Relaxed crystal structures

Rb2TeBr6 (Fm-3m), relaxed in r2SCAN+rVV10:
{"group": "Fm-3m", "cell": {"a": 10.702}, "sites": [["Rb", "8c", 0.25, 0.25, 0.25], ["Te", "4a", 0, 0, 0], ["Br", "24e", 0.2528, 0, 0]]}

Tl2TeBr6 (I4/m), relaxed in r2SCAN+rVV10:
{"group": "I4/m", "cell": {"a": 7.279, "c": 10.991}, "sites": [["Tl", "4d", 0, 0.5, 0.25], ["Te", "2a", 0, 0, 0], ["Br", "4e", 0, 0, 0.2474], ["Br", "8h", 0.3103, 0.2045, 0]]}

RbSbBr6 (F-43m), relaxed in r2SCAN+rVV10:
{"group": "F-43m", "cell": {"a": 10.531}, "sites": [["Rb", "4c", 0.25, 0.25, 0.25], ["Sb", "4a", 0, 0, 0], ["Br", "24f", 0.2443, 0, 0]]}

CsSbBr6 (F-43m), relaxed in r2SCAN+rVV10:
{"group": "F-43m", "cell": {"a": 10.677}, "sites": [["Cs", "4c", 0.25, 0.25, 0.25], ["Sb", "4a", 0, 0, 0], ["Br", "24f", 0.2414, 0, 0]]}

NaSbBr6 (R-3), relaxed in r2SCAN+rVV10:
{"group": "R-3", "cell": {"a": 6.728, "c": 18.806}, "sites": [["Na", "3b", 0, 0, 0.5], ["Sb", "3a", 0, 0, 0], ["Br", "18f", 0.3297, 0.297, 0.0784]]}

PbTeBr6 (R-3), relaxed in r2SCAN+rVV10:
{"group": "R-3", "cell": {"a": 6.896, "c": 19.344}, "sites": [["Pb", "3b", 0, 0, 0.5], ["Te", "3a", 0, 0, 0], ["Br", "18f", 0.3409, 0.3063, 0.0797]]}

RbTeBr5 (C2), relaxed in r2SCAN+rVV10:
{"group": "C2", "cell": {"a": 12.073, "b": 5.558, "c": 7.585, "beta": 111.56}, "sites": [["Te", "2a", 0, 0, 0], ["Rb", "2b", 0, 0.5017, 0.5], ["Br", "2a", 0, 0.4757, 0], ["Br", "4c", 0.1521, 0.0049, 0.8193], ["Br", "4c", 0.1741, 0.007, 0.3418]]}

NaSbBr6 (R-3), relaxed in r2SCAN:
{"group": "R-3", "cell": {"a": 6.856, "c": 19.044}, "sites": [["Na", "3b", 0, 0, 0.5], ["Sb", "3a", 0, 0, 0], ["Br", "18f", 0.3222, 0.2931, 0.0779]]}

NaSbBr6 (P42/m), relaxed in r2SCAN+rVV10:
{"group": "P4_2/m", "cell": {"a": 6.613, "c": 11.297}, "sites": [["Na", "2e", 0, 0, 0.25], ["Sb", "2c", 0, 0.5, 0], ["Br", "4j", 0.2238, 0.18, 0], ["Br", "8k", 0.7677, 0.3466, 0.1603]]}

NaSbBr6 (R3), relaxed in r2SCAN+rVV10:
{"group": "R3", "cell": {"a": 6.984, "c": 17.91}, "sites": [["Sb", "3a", 0, 0, 0], ["Na", "3a", 0, 0, 0.3171], ["Br", "9b", 0.2869, -0.026, 0.0837], ["Br", "9b", 0.7193, 0.036, 0.9153]]}
